Relaxed structures: amorphous La0.6Al0.4O1.29N0.14 on 4H-SiC

The learned potential PET-MAD made the insulator by melting and quenching. DFT then relaxed each cell, the stacks only partly.

A cell of the glass alone (Al17La25N6O54), relaxed in r2SCAN:
102
Lattice="11.4649 0.2394 0.0689 0.2394 11.6286 0.0311 0.0689 0.0311 12.0611" pbc="T T T"
La 9.439 10.903 0.111
O 4.796 4.245 0.493
O 0.564 4.989 0.489
La 4.746 6.746 0.451
La 8.869 6.898 0.842
Al 11.458 1.237 0.863
O 1.74 1.398 0.873
O 6.858 6.013 0.85
Al 6.818 1.087 1.211
O 2.404 6.932 1.162
O 10.769 2.858 1.296
O 2.642 10.016 1.463
O 5.088 1.025 1.574
O 7.926 11.32 1.84
O 7.223 2.71 1.855
N 11.199 11.479 2.026
Al 2.754 8.368 2.146
O 4.448 7.992 2.45
O 2.616 3.792 2.476
La 6.218 9.508 2.55
O 8.328 8.573 2.553
Al 1.253 10.355 2.587
La 4.955 3.128 2.757
La 0.873 5.652 2.843
O 9.942 5.92 2.755
N 1.169 8.516 3.106
La 9.128 3.496 3.19
La 1.365 2.009 3.375
La 9.605 10.889 3.77
O 1.85 11.405 3.904
O 8.516 1.408 4.18
O 7.62 4.856 4.313
O 11.461 3.983 4.455
La 8.616 7.019 4.474
O 6.952 10.921 4.569
Al 1.552 8.161 4.833
N 5.726 2.288 4.863
O 6.434 8.168 4.861
Al 6.979 0.981 4.959
O 1.681 6.36 5.085
O 2.899 2.335 5.167
O 3.047 8.898 5.409
O 8.837 9.308 5.69
Al 7.107 9.565 5.684
O 10.441 0.27 5.775
Al 4.371 1.749 5.966
O 0.376 8.798 5.996
Al 10.712 4.367 6.065
O 9.403 3.2 6.202
La 6.946 3.841 6.229
O 9.933 5.971 6.18
La 2.122 10.987 6.182
La 2.579 4.396 6.325
O 4.537 11.672 6.301
Al 9.369 1.475 6.504
La 4.614 7.695 6.473
O 7.592 1.117 6.652
O 5.117 5.304 6.712
O 6.229 9.554 7.209
La 0.345 6.83 7.339
N 0.447 4.176 7.362
La 10.15 10.221 7.45
O 4.616 2.551 7.585
Al 5.037 10.8 7.703
O 2.765 6.501 7.789
O 2.22 1.106 8
O 3.64 9.815 8.127
O 9.648 1.063 8.259
O 0.829 10.393 8.286
O 10.137 8.12 8.615
Al 3.366 2.109 8.822
O 2.682 3.794 8.9
La 5.001 4.759 8.984
Al 0.972 4.258 9.105
La 7.362 1.267 9.189
N 7.206 3.915 9.229
O 5.014 7.28 9.177
Al 2.259 9.957 9.227
O 5.783 11.401 9.165
La 0.298 0.976 9.333
La 9.141 5.438 9.308
Al 3.259 7.08 9.363
O 0.33 5.816 9.614
O 2.195 8.343 9.898
La 6.347 9.125 9.939
O 8.655 10.185 9.891
Al 9.384 8.583 10.085
O 8.105 7.409 10.331
O 3.8 2.008 10.522
O 0.413 3.223 10.472
O 2.255 11.135 10.48
O 3.235 5.913 10.693
O 10.716 0.852 11.42
N 9.337 4.852 11.515
La 0.943 7.118 11.458
O 7.407 1.246 11.571
O 10.299 8.634 11.59
La 7.164 3.877 11.825
La 2.711 3.652 11.985
Al 10.914 4.085 11.988
La 3.814 11.598 12.027
O 5.665 9.269 12.08

A cell of the glass alone (Al17La25N6O54), relaxed in r2SCAN:
102
Lattice="12.0602 0.6598 -0.076 0.6598 11.4783 0.1989 -0.076 0.1989 11.3679" pbc="T T T"
La 0.5 1.51 0.023
La 10.156 5.509 0.203
La 1.752 5.715 0.656
La 7.374 2.884 0.791
O 6.083 9.426 0.796
La 4.62 11.446 0.76
O 5.287 1.809 0.917
O 4.016 4.689 0.869
Al 4.55 8.505 1.061
O 2.389 1.536 1.187
O 6.906 5.28 1.42
La 8.375 8.869 1.477
N 3.085 9.57 1.629
O 9.059 11.819 1.57
O 11.973 5.471 1.751
Al 5.214 5.465 1.879
O 9.272 4.026 2.036
O 11.691 1.666 2.065
O 4.993 7.169 2.075
O 9.189 6.785 2.407
O 1.582 7.147 2.551
Al 8.245 5.32 2.659
La 3.788 2.829 2.782
La 6.569 0.48 2.958
Al 2.262 8.705 3.03
O 4.148 0.33 3.249
O 6.526 2.717 3.211
O 10.051 9.301 3.26
La 10.958 11.496 3.307
La 11.485 7.419 3.362
La 1.634 0.399 3.51
La 11.37 3.725 3.459
O 4.987 4.868 3.489
O 0.949 9.669 3.813
O 7.076 9.691 3.812
N 1.593 2.733 3.987
O 7.608 5.029 4.241
O 3.39 8.621 4.45
Al 6.139 3.842 4.598
La 4.927 6.877 4.662
O 9.037 11.59 4.701
O 10.958 5.499 4.996
O 10.938 1.606 5.15
O 4.452 2.933 5.07
La 5.067 10.408 5.344
La 8.656 9.298 5.372
O 12.145 7.898 5.571
O 3.015 11.055 5.829
O 6.817 2.757 6.013
La 2.125 3.76 6.098
O 5.972 5.247 6.148
O 3.361 5.895 6.104
O 6.36 8.349 6.166
La 1.713 8.746 6.277
La 8.598 1.336 6.443
La 8.317 5.281 6.442
Al 11.321 6.573 6.386
Al 5.122 2.416 6.613
Al 11.807 1.516 6.699
O 9.655 7.212 6.733
O 5.019 0.637 6.917
O 1.135 1.84 7.2
Al 4.588 5.295 7.301
O 12.285 5.597 7.508
O 0.912 10.684 7.489
O 8.62 10.67 7.453
N 4.203 3.53 7.78
Al 5.682 8.199 7.761
O 4.162 9.228 7.847
O 10.52 1.672 7.945
O 8.619 3.4 8.072
La 3.222 11.664 8.18
N 4.863 6.698 8.487
O 1.893 7.644 8.513
O 11.311 8.993 8.513
O 7.887 5.987 8.755
Al 3.534 7.88 9.03
La 9.154 8.3 8.962
O 6.775 8.79 9.008
La 6.84 11.207 9.101
Al 9.91 2.798 9.294
Al 7.735 4.325 9.299
Al 0.341 4.468 9.301
La 11.754 11.042 9.409
Al 0.45 7.461 9.522
O 4.105 0.813 9.682
O 11.321 3.796 9.692
O 7.321 1.261 10.147
La 4.072 3.262 10.142
O 1.786 3.893 10.206
O 6.253 4.298 10.211
N 11.911 6.606 10.227
O 10.089 1.38 10.515
O 8.895 3.851 10.527
La 6.252 6.792 10.481
O 1.931 11.056 10.5
O 9.368 10.27 10.669
N 3.694 8.273 10.798
O 0.782 8.575 10.911
O 8.497 7.484 11.09
Al 9.285 11.939 11.191
Al 2.269 9.434 11.299

A cell of the glass alone (Al17La25N6O54), relaxed in r2SCAN:
102
Lattice="11.6947 -0.349 -0.1828 -0.349 11.6504 0.0941 -0.1828 0.0941 11.5714" pbc="T T T"
Al 2.949 4.836 0.144
N 6.341 7.24 0.072
O 2.412 3.127 0.243
La 3.398 10.189 0.203
La 11.343 3.903 0.747
O 1.653 5.649 1.035
O 4.47 5.101 1.051
Al 4.929 6.811 1.13
La 7.477 9.099 1.24
O 9.988 10.373 1.213
O 9.09 4.704 1.333
N 3.421 7.984 1.362
O 7.09 1.667 1.617
O 5.309 10.155 1.794
Al 1.926 7.101 2.019
O 2.028 10.982 1.971
La 6.707 3.893 2.102
O 0.392 8.063 2.144
La 2.152 1.773 2.178
La 9.44 0.959 2.273
O -0.063 2.302 2.401
Al 4.523 8.812 2.639
O 5.626 7.44 2.714
O 8.766 8.041 2.936
O -0.08 4.952 3.319
La 10.838 9.531 3.281
La 9.592 5.843 3.363
La 6.171 0.318 3.499
O 2.34 6.508 3.665
N 7.896 10.679 3.652
Al 2.579 10.833 3.658
O 3.714 0.752 3.759
O 2.315 3.461 3.893
O 7.519 5.049 3.857
O 9.12 2.427 4.004
O 3.816 9.59 4.027
O 5.85 2.798 4.094
Al 1.526 5.02 4.08
O 11.02 0.187 4.43
Al 8.047 8.913 4.415
N 1.203 10.411 4.745
La 11.276 2.588 4.807
La 5.553 6.277 4.812
La 2.213 8.254 5.377
N 9.609 9.024 5.434
La 3.864 2.474 5.517
N 6.78 8.153 5.533
Al 0.723 0.057 5.595
La 7.697 3.347 5.718
O 9.93 5.264 5.746
O 0.996 5.024 5.806
O 6.892 0.512 5.934
La 8.742 11.355 6.031
O 4.098 7.301 6.217
O 1.534 1.494 6.257
O 0.162 7.796 6.438
O 6.709 5.301 6.616
Al -0.196 6.066 6.559
Al 10.864 8.87 6.719
O 10.033 1.797 6.875
O 3.563 4.304 7.011
O 4.309 0.431 7.08
La 8.38 6.893 7.064
O 5.94 2.762 7.203
La 5.217 8.955 7.179
O -0.159 10.86 7.193
Al 5.934 1.033 7.331
O 2.732 9.276 7.54
La 2.047 11.36 8.162
La 1.851 3.926 8.301
O 0.266 5.859 8.254
O 10.197 8.331 8.27
O 7.901 10.113 8.382
La 5.305 4.793 8.507
O 9.118 5.292 8.765
O 6.569 0.617 8.907
O 6.935 7.269 8.86
La 2.13 7.541 9.047
La 10.835 1.445 9.055
O 4.338 7.321 9.075
Al 10.756 5.161 9.31
Al 9.201 9.33 9.274
O 1.616 1.631 9.476
O 4.115 2.956 9.619
Al 6.793 10.745 9.596
O 11.296 3.555 9.803
O 5.456 9.651 9.835
O 10.187 10.686 9.922
O 2.622 5.353 10
Al 5.715 7.879 9.994
O 1.516 9.401 10.338
Al 2.921 2.141 10.572
O 6.671 4.057 10.635
La 6.105 1.939 10.829
La 8.135 5.977 10.789
O 10.804 6.139 10.787
O 8.906 8.467 10.807
O 7.563 11.075 11.141
O 9.906 1.367 11.282
Al 9.32 11.294 11.32
O 3.852 0.948 11.432
La 11.223 8.404 11.358

A cell of the glass alone (Al17La25N6O54), relaxed in r2SCAN:
102
Lattice="11.654 -0.1034 0.057 -0.1034 11.6475 0.033 0.057 0.033 11.7153" pbc="T T T"
La 4.34 4.296 0.074
O 6.146 8.476 0.132
O 9.547 9.495 0.189
O 3.571 1.752 0.284
La 10.445 3.093 0.27
O 7.919 6.448 0.335
Al 1.926 9.378 0.4
O 3.682 9.336 0.517
O 0.702 1.825 0.626
O 5.797 11.33 0.656
O 9.262 1.002 0.929
O 2.728 6.402 1.029
Al 4.846 0.986 1.24
O 0.322 4.953 1.202
La 10.967 11.093 1.323
O 6.14 2.077 1.745
N 5.49 5.586 1.748
Al 7.306 5.566 1.757
La 8.372 8.442 1.893
O 8.264 4.068 1.981
O 1.129 9.032 1.952
La 4.388 7.716 2.107
Al 1.775 5.426 2.167
O 3.843 0.37 2.472
La 7.528 0 2.666
La 1.967 2.09 2.751
O 10.333 7.62 2.843
Al 7.085 3.059 2.884
N 2.995 4.28 2.973
O 9.384 10.478 2.962
O 7.928 6.438 3.178
Al 0.37 8.068 3.239
O 0.401 0.456 3.277
Al 4.703 4.932 3.339
La 10.19 5.287 3.295
O 1.008 6.397 3.435
O 8.016 1.92 3.839
O 6.902 9.424 3.849
O 0.096 3.417 3.974
O 6.026 3.918 4.022
Al 4.059 11.556 4.124
O 4.67 6.434 4.373
La 10.302 1.417 4.51
O 3.574 9.918 4.492
O 5.814 0.165 4.57
O 3.025 1.102 4.783
N 0.164 8.64 4.98
La 9.519 9.25 5.058
O 9.078 4.562 5.19
La 1.256 10.744 5.247
La 1.708 4.802 5.314
Al 6.574 10.414 5.297
La 7.008 5.843 5.469
O 8.079 11.248 5.653
O 10.722 11.198 5.833
La 4.024 8.336 6.175
La 6.779 1.905 6.257
Al 3.081 1.648 6.439
O 8.262 7.67 6.439
Al 9.988 4.036 6.583
O 10.023 2.258 6.729
O 5.898 9.844 6.819
O 2.715 3.325 6.859
O 2.679 6.463 6.861
O 4.676 1.368 7.038
O 1.772 0.686 7.129
N 11.64 4.771 7.052
La 0.52 7.685 7.127
O 6.27 4.111 7.239
O 2.121 9.355 7.222
O 5.733 7.068 7.361
La 9.595 -0.062 7.767
Al 7.216 7.998 7.83
O 9.218 4.723 8.051
La 4.176 5.189 8.097
La 0.694 2.533 8.35
O 10.956 9.459 8.293
N 7.27 0.755 8.391
Al 6.44 10.664 8.397
O 7.867 9.576 8.523
Al 10.809 5.101 8.696
La 1.248 10.679 9.058
O 11.199 0.596 9.283
La 4.622 1.22 9.316
O 11.097 6.7 9.298
La 7.368 4.44 9.354
O 7.638 7.178 9.414
O 2.268 1.357 9.724
N 5.156 10.625 9.708
La 9.665 8.46 9.912
O 11.464 4.102 10.001
O 2.91 4.879 9.988
O 5.867 2.856 10.435
O 5.594 5.807 10.39
O 8.756 3.046 10.568
O 1.307 8.573 10.711
La 7.648 1.172 10.87
La 1.234 6.21 10.881
Al 6.695 7.066 10.932
Al 2.062 1.142 11.426
Al 5.199 9.949 11.381
O 1.572 11.083 11.644

A cell of the glass alone (Al17La25N6O54), relaxed in r2SCAN:
102
Lattice="11.4896 0.1916 0.1496 0.1916 11.6848 -0.2559 0.1496 -0.2559 11.7234" pbc="T T T"
N 0.159 1.391 0.236
La 1.781 3.539 0.238
O 10.651 8.031 0.247
O 2.077 8.501 0.281
La 3.965 7.191 0.364
Al 2.513 10.178 0.473
Al 4.517 0.577 0.757
La 5.147 4.09 0.81
O 8.808 1.303 1.002
Al 7.209 1.914 0.999
N 11.056 5.137 1.144
Al 7.218 7.472 1.053
O 6.096 8.881 1.062
La 10.557 11.133 1.071
O 3.613 1.975 1.288
O 4.025 10.767 1.299
O 6.15 0.571 1.503
O 6.06 6.22 1.544
Al 10.293 6.818 1.574
O 1.347 10.682 1.626
N 3.249 5.254 1.654
O 8.628 7.347 2.064
La 10.182 2.909 2.2
O 6.97 3.214 2.216
Al 5.065 9.584 2.331
O 3.822 8.363 2.524
La 1.187 8.726 3.055
O 10.363 9.997 3.124
La 1.84 0.827 3.19
O 10.621 0.857 3.251
La 1.425 5.16 3.334
O 10.929 6.981 3.266
O 0.854 2.922 3.383
La 4.564 6.301 3.591
O 9.058 4.582 3.729
Al 7.452 3.86 3.841
N 6.116 10.04 3.761
La 5.937 0.764 4.045
La 8.639 8.97 4.242
Al 9.982 5.918 4.416
O 2.107 7.214 4.44
O 1.054 10.648 4.413
Al 10.761 11.411 4.401
O 3.72 0.738 4.562
O 7.619 2.322 4.676
O 6.241 4.821 4.71
O 3.183 4.76 5.031
O 11.298 5.286 5.418
O 4.887 7.719 5.439
Al 5.556 9.375 5.395
O 9.03 6.908 5.493
N 9.861 10.474 5.838
O 10.84 1.227 5.888
La 0.562 2.922 6.025
O 7.115 8.984 6.216
O 4.365 10.287 6.317
Al 3.857 0.358 6.392
O 5.466 1.234 6.435
La 4.663 3.63 6.418
La 6.756 6.573 6.503
La 2.841 6.952 6.58
O 2.111 0.965 6.655
La 8.663 2.018 6.728
La 0.79 10.788 6.735
O 10.148 3.649 7.506
N 4.681 5.614 7.582
La 10.307 6.038 7.634
La 8.719 9.87 7.845
O 2.282 3.248 7.888
O 1.941 8.976 7.864
O 6.869 3.162 8.106
O 1.194 5.972 8.207
O 8.089 6.234 8.219
O 3.822 0.527 8.319
Al 2.329 1.526 8.473
O 8.357 0.589 8.569
La 4.235 9.915 8.811
O 6.616 10.088 8.912
O 0.77 0.559 9.007
Al 1.737 4.493 9.023
La 6.046 1.135 9.055
O 10.363 8.246 9.112
Al 4.362 5.84 9.341
La 7.641 4.591 9.749
O 3.887 7.575 9.653
La 1.239 7.913 9.801
O 0.505 3.8 10.041
O 2.951 5.039 10.17
O 9.896 5.822 10.192
O 2.617 1.81 10.265
La 9.931 1.31 10.354
O 5.543 5.33 10.582
Al 9.674 7.527 10.599
O 2.371 10.564 10.592
O 9.435 10.67 10.643
O 5.203 11.406 10.63
Al 1.474 0.513 10.697
O 9.324 3.381 11.099
Al 10.635 4.559 11.145
La 7.265 10.104 11.129
O 6.657 2.253 11.208
O 8.011 7.673 11.153

A cell of the glass alone (Al17La25N6O54), relaxed in r2SCAN:
102
Lattice="11.5546 -0.4629 -0.0677 -0.4629 12.1123 -0.1446 -0.0677 -0.1446 11.4872" pbc="T T T"
N 10.479 10.597 -0.16
O 8.483 8.255 -0.078
O 9.199 0.768 0.054
La 3.901 6.42 0.311
O 1.762 9.842 0.452
O 0.17 2.738 0.586
La 2.491 2.156 0.711
O 1.439 6.496 0.703
O 5.974 2.102 0.892
O 3.901 4.101 0.872
O 6.732 4.948 0.863
Al 9.469 9.36 0.863
La 3.943 10.874 0.937
O 9.45 5.36 0.979
Al 0.278 10.592 1.013
O 4.924 8.633 1.119
Al 5.558 3.729 1.281
O 10.963 8.685 1.702
La -0.116 4.769 1.919
La 10.214 0.483 2.01
Al 8.053 5.321 2.007
O 0.543 11.962 2.089
O 8.77 10.191 2.276
O 3.568 0.795 2.35
La 1.618 8.139 2.533
O 7.761 6.893 2.657
O 3.584 6.795 2.825
O 1.641 3.378 2.852
O 5.504 11.114 2.99
O 5.48 3.801 3.068
O 10.356 2.588 3.15
La 5.875 1.35 3.301
La 5.703 7.868 3.344
O 2.818 10.442 3.302
Al 2.376 -0.108 3.362
O 8.214 4.275 3.416
O 8.255 1.055 3.49
O 0.473 6.345 3.667
La 3.284 4.611 3.755
La 9.722 7.657 3.782
Al 8.824 2.657 4.154
Al 6.641 4.379 4.308
Al 4.279 10.881 4.288
La 7.691 10.875 4.313
O 0.329 8.964 4.72
O 7.856 8.554 4.847
La 0.474 2.388 4.899
N 1.785 0.37 5.007
O 4.947 9.451 5.039
O 7.04 2.826 5.067
N 5.979 5.841 5.084
O 10.332 -0.249 5.275
N 4.794 0.374 5.41
O 2.923 2.879 5.562
O 9.709 2.771 5.706
Al 3.179 1.133 5.916
O 2.983 5.682 5.87
La 1.034 7.004 5.943
La -0.001 10.909 5.987
O 10.065 6.626 6.101
Al 4.685 5.812 6.407
La 7.282 7.263 6.7
O 7.423 11.179 6.665
La 5.983 2.294 7.102
La 9.531 0.861 7.312
O 0.294 2.315 7.273
N 4.966 7.355 7.31
O 9.491 9.156 7.311
La 4.929 9.871 7.329
O 4.883 4.308 7.402
La 9.941 4.234 7.518
O 0.552 5.331 7.5
Al 10.182 7.587 7.63
O 2.891 1.389 7.79
La 2.554 4.014 7.803
Al 8.158 10.13 7.887
O 3.001 10.891 7.96
O 8.059 2.458 8.225
O 0.304 8.244 8.22
O 0.348 11.687 8.213
O 6.937 9.019 8.384
Al 1.063 1.322 8.54
O 9.166 6.442 8.565
O 5.46 0.773 8.823
Al 3.79 0.316 8.925
Al 4.35 7.158 9.006
O 8.45 11.315 9.111
O 10.928 0.925 9.505
N 2.903 6.072 9.504
La 1.565 10.036 9.484
O 4.023 8.85 9.588
O 1.573 2.638 9.756
O 10.76 3.953 9.828
La 0.721 6.352 9.904
O 5.753 6.71 10.17
Al 10.119 -0.381 10.439
Al -0.108 2.885 10.37
O 3.101 0.094 10.547
La 7.053 0.994 10.58
La 8.073 5.994 10.622
La 6.297 9.024 10.738
O 5.719 11.18 11.158

A periodic stack with two interfaces, and hydrogen caps where the channel is cut (Al16C120H24La24N6O63Si120), relaxed in r2SCAN:
373
Lattice="9.2284 5.328 0 -9.2284 5.328 0 0 0 47.0642" pbc="T T T"
Si 0.026 0.036 0.011
Si -4.608 7.985 0
Si 1.538 2.696 0.072
Si -3.079 5.33 0.113
Si 6.132 5.352 0.115
Si -1.527 8.03 0.104
C 3.08 7.125 0.484
C -3.076 1.803 0.635
C 0 1.799 0.619
C -4.635 4.448 0.635
C 4.6 4.435 0.626
C 1.519 4.468 0.638
C -3.069 7.121 0.644
C 0.009 7.122 0.602
C 1.534 9.752 0.571
C 3.079 1.783 0.654
C -1.541 4.441 0.669
C 7.7 4.482 0.679
Si -3.077 1.786 2.518
Si -0.003 1.78 2.515
Si -4.623 4.434 2.518
Si -1.534 4.436 2.529
Si 1.534 4.447 2.515
Si 4.606 4.435 2.517
Si 7.697 4.449 2.544
Si -6.15 7.104 2.524
Si -3.077 7.106 2.533
Si 0.009 7.106 2.498
Si 3.075 7.112 2.454
Si 1.537 9.757 2.485
C -1.538 0.888 3.142
C 1.538 0.888 3.142
C -6.152 3.552 3.142
C -3.076 3.552 3.142
C 0 3.552 3.142
C 3.076 3.552 3.142
C 6.152 3.552 3.142
C -4.614 6.216 3.142
C -1.538 6.216 3.142
C 1.538 6.216 3.142
C 4.614 6.216 3.142
C 0 8.88 3.142
Si -1.538 0.888 5.036
Si 1.538 0.888 5.036
Si -6.152 3.552 5.036
Si -3.076 3.552 5.036
Si 0 3.552 5.036
Si 3.076 3.552 5.036
Si 6.152 3.552 5.036
Si -4.614 6.216 5.036
Si -1.538 6.216 5.036
Si 1.538 6.216 5.036
Si 4.614 6.216 5.036
Si 0 8.88 5.036
C -3.076 1.776 5.666
C 0 1.776 5.666
C 3.076 1.776 5.666
C -7.69 4.44 5.666
C -4.614 4.44 5.666
C -1.538 4.44 5.666
C 1.538 4.44 5.666
C 4.614 4.44 5.666
C 7.69 4.44 5.666
C -3.076 7.104 5.666
C 0 7.104 5.666
C 3.076 7.104 5.666
Si -3.076 1.776 7.554
Si 0 1.776 7.554
Si 3.076 1.776 7.554
Si -7.69 4.44 7.554
Si -4.614 4.44 7.554
Si -1.538 4.44 7.554
Si 1.538 4.44 7.554
Si 4.614 4.44 7.554
Si 7.69 4.44 7.554
Si -3.076 7.104 7.554
Si 0 7.104 7.554
Si 3.076 7.104 7.554
C 0 0 8.178
C -4.614 2.664 8.178
C -1.538 2.664 8.178
C 1.538 2.664 8.178
C 4.614 2.664 8.178
C -6.152 5.328 8.178
C -3.076 5.328 8.178
C 0 5.328 8.178
C 3.076 5.328 8.178
C 6.152 5.328 8.178
C -1.538 7.992 8.178
C 1.538 7.992 8.178
Si 0 0 10.071
Si -4.614 2.664 10.071
Si -1.538 2.664 10.071
Si 1.538 2.664 10.071
Si 4.614 2.664 10.071
Si -6.152 5.328 10.071
Si -3.076 5.328 10.071
Si 0 5.328 10.071
Si 3.076 5.328 10.071
Si 6.152 5.328 10.071
Si -1.538 7.992 10.071
Si 1.538 7.992 10.071
C -3.076 1.776 10.702
C 0 1.776 10.702
C 3.076 1.776 10.702
C -7.69 4.44 10.702
C -4.614 4.44 10.702
C -1.538 4.44 10.702
C 1.538 4.44 10.702
C 4.614 4.44 10.702
C 7.69 4.44 10.702
C -3.076 7.104 10.702
C 0 7.104 10.702
C 3.076 7.104 10.702
H -3.076 1.776 11.772
H 0 1.776 11.772
H 3.076 1.776 11.772
H -7.69 4.44 11.772
H -4.614 4.44 11.772
H -1.538 4.44 11.772
H 1.538 4.44 11.772
H 4.614 4.44 11.772
H 7.69 4.44 11.772
H -3.076 7.104 11.772
H 0 7.104 11.772
H 3.076 7.104 11.772
H -3.076 1.776 15.632
H 0 1.776 15.632
H 3.076 1.776 15.632
H -7.69 4.44 15.632
H -4.614 4.44 15.632
H -1.538 4.44 15.632
H 1.538 4.44 15.632
H 4.614 4.44 15.632
H 7.69 4.44 15.632
H -3.076 7.104 15.632
H 0 7.104 15.632
H 3.076 7.104 15.632
C -3.076 1.776 16.702
C 0 1.776 16.702
C 3.076 1.776 16.702
C -7.69 4.44 16.702
C -4.614 4.44 16.702
C -1.538 4.44 16.702
C 1.538 4.44 16.702
C 4.614 4.44 16.702
C 7.69 4.44 16.702
C -3.076 7.104 16.702
C 0 7.104 16.702
C 3.076 7.104 16.702
Si 0 0 17.333
Si -4.614 2.664 17.333
Si -1.538 2.664 17.333
Si 1.538 2.664 17.333
Si 4.614 2.664 17.333
Si -6.152 5.328 17.333
Si -3.076 5.328 17.333
Si 0 5.328 17.333
Si 3.076 5.328 17.333
Si 6.152 5.328 17.333
Si -1.538 7.992 17.333
Si 1.538 7.992 17.333
C 0 0 19.227
C -4.614 2.664 19.227
C -1.538 2.664 19.227
C 1.538 2.664 19.227
C 4.614 2.664 19.227
C -6.152 5.328 19.227
C -3.076 5.328 19.227
C 0 5.328 19.227
C 3.076 5.328 19.227
C 6.152 5.328 19.227
C -1.538 7.992 19.227
C 1.538 7.992 19.227
Si -3.076 1.776 19.85
Si 0 1.776 19.85
Si 3.076 1.776 19.85
Si -7.69 4.44 19.85
Si -4.614 4.44 19.85
Si -1.538 4.44 19.85
Si 1.538 4.44 19.85
Si 4.614 4.44 19.85
Si 7.69 4.44 19.85
Si -3.076 7.104 19.85
Si 0 7.104 19.85
Si 3.076 7.104 19.85
C -3.076 1.776 21.738
C 0 1.776 21.738
C 3.076 1.776 21.738
C -7.69 4.44 21.738
C -4.614 4.44 21.738
C -1.538 4.44 21.738
C 1.538 4.44 21.738
C 4.614 4.44 21.738
C 7.69 4.44 21.738
C -3.076 7.104 21.738
C 0 7.104 21.738
C 3.076 7.104 21.738
Si -1.538 0.888 22.369
Si 1.538 0.888 22.369
Si -6.152 3.552 22.369
Si -3.076 3.552 22.369
Si 0 3.552 22.369
Si 3.076 3.552 22.369
Si 6.152 3.552 22.369
Si -4.614 6.216 22.369
Si -1.538 6.216 22.369
Si 1.538 6.216 22.369
Si 4.614 6.216 22.369
Si 0 8.88 22.369
C -1.538 0.888 24.262
C 1.538 0.888 24.262
C -6.152 3.552 24.262
C -3.076 3.552 24.262
C 0 3.552 24.262
C 3.076 3.552 24.262
C 6.152 3.552 24.262
C -4.614 6.216 24.262
C -1.538 6.216 24.262
C 1.538 6.216 24.262
C 4.614 6.216 24.262
C 0 8.88 24.262
Si -3.073 1.775 24.926
Si -0.005 1.773 24.88
Si -4.619 4.433 24.931
Si -1.542 4.437 24.905
Si 1.547 4.435 24.855
Si 4.613 4.436 24.889
Si -6.146 7.097 24.873
Si -3.078 7.106 24.906
Si -0.001 7.103 24.882
Si 3.08 7.105 24.895
Si -1.538 9.76 24.872
Si 1.541 9.762 24.88
C 1.568 4.413 26.726
C -6.143 7.082 26.74
C -1.529 9.736 26.742
C 1.533 9.749 26.75
C -0.002 1.764 26.773
C -1.534 4.431 26.805
C 4.61 4.423 26.782
C -3.084 7.112 26.802
C 0.006 7.084 26.766
C 3.084 7.091 26.788
C -4.633 4.419 26.853
C 6.172 7.079 26.852
Si 1.559 2.621 27.303
Si 0.035 5.306 27.316
Si 3.091 5.319 27.341
Si -0.003 10.639 27.32
Si -6.2 5.335 27.412
Si 6.17 5.258 27.401
Si -4.643 7.974 27.442
Si -1.531 7.964 27.384
Si 1.545 7.976 27.425
Si -1.513 2.661 27.474
Si -3.086 5.342 27.478
Si 4.619 7.951 27.514
O 1.589 2.684 28.955
O 6.214 5.043 29.018
O 0.278 5.19 28.958
O -0.002 10.544 28.976
O -1.441 2.68 29.128
O 4.479 2.686 29.064
O 2.935 5.353 29.073
O -6.392 5.472 29.054
O -1.384 8.034 29.066
N 1.518 7.98 29.143
N -3.096 5.434 29.155
N 4.518 7.798 29.247
Al 1.636 4.274 29.65
Al 0.057 8.883 29.693
Al 2.917 7.063 29.848
La -4.79 4.611 30.438
La -1.424 4.881 30.488
La 6.296 6.729 30.511
La 1.271 0.944 30.717
La -3.275 8.412 30.65
O 1.229 3.877 31.278
O -0.034 9.449 31.332
O 2.89 6.957 31.606
O 5.392 5.013 31.834
O -2.743 3.386 31.942
O -6.605 5 32.027
O -3.119 6.34 31.973
O -0.313 5.928 32.517
Al 0.772 4.538 32.833
La 1.142 8.217 32.941
Al -1.901 6.398 33.248
La 4.07 5.955 33.43
Al -2.052 3.329 33.595
O -0.275 3.329 33.621
O -1.484 8.01 33.73
La -5.009 4.952 33.904
O 1.979 4.929 34
O -2.849 1.971 34.336
O -2.427 5.007 34.3
O 3.23 8.018 34.296
O -5.791 6.941 34.387
Al -1.218 8.72 35.301
O 0.608 8.88 35.267
La 0.89 3.447 35.806
Al -2.323 1.5 35.98
N 7.818 5.141 36.088
Al -5.945 6.678 36.093
O 1.449 1.169 36.31
N -4.98 5.116 36.438
O -2.029 7.59 36.427
Al 0.495 10.265 36.427
O -1.355 2.959 36.551
La 3.042 7.446 36.665
La -2.675 5.319 36.819
O 2.449 5.247 36.899
O 5.352 6.794 36.911
O 3.717 2.697 37.139
La 6.249 4.009 37.785
Al 2.946 3.991 38.036
N 1.015 9.7 38.108
O 1.337 3.425 38.539
La -5.906 4.933 38.776
La 0.103 1.19 39.085
O -3.441 4.93 39.065
O 7.022 5.765 39.099
O 3.408 7.894 39.079
La -3.304 2.405 39.315
O 4.06 4.37 39.341
O -1.936 8.168 39.589
O 0.241 5.934 39.786
Al 0.507 4.198 39.913
La 0.364 8.353 39.938
O -1.041 3.362 40.027
O -7.028 6.224 40.284
La -2.034 5.692 40.79
La 3.045 6.083 40.812
O -0.322 10.456 40.894
La 6.53 4.55 41.205
La 3.549 2.541 41.265
O 1.561 4.056 41.32
O 5.222 6.757 41.29
O -3.44 7.238 41.831
O 4.302 4.473 42.33
O 1.471 8.747 42.283
La -8.41 5.444 42.834
O -0.341 6.701 42.921
O -2.544 4.45 43.08
O 2.365 6.334 43.08
O 2.518 1.846 43.198
O 7.611 4.592 43.228
Al 1.13 7.523 43.517
La 1.141 4.406 43.799
La 4.572 6.103 43.904
La -2.438 6.794 43.91
Al -2.859 3.748 44.648
Al 3.045 1.775 44.846
Al 7.652 4.58 44.922
O 1.397 7.991 45.227
O -4.309 2.808 45.326
O -1.592 2.781 45.4
O 3.04 5.174 45.392
O -0.102 5.342 45.432
O 9.124 5.357 45.423
O -6.217 5.466 45.424
O -4.663 7.829 45.405
O 1.652 2.673 45.496
O -3.093 5.249 45.549
O 6.187 5.315 45.526
O -1.573 8.255 45.532
Si 1.506 7.993 46.87
Si -4.574 2.705 46.994
Si -1.531 2.686 47.04
Si -0.034 5.342 47.049
Si 3.054 5.307 47.016
Si -6.167 5.33 47.053
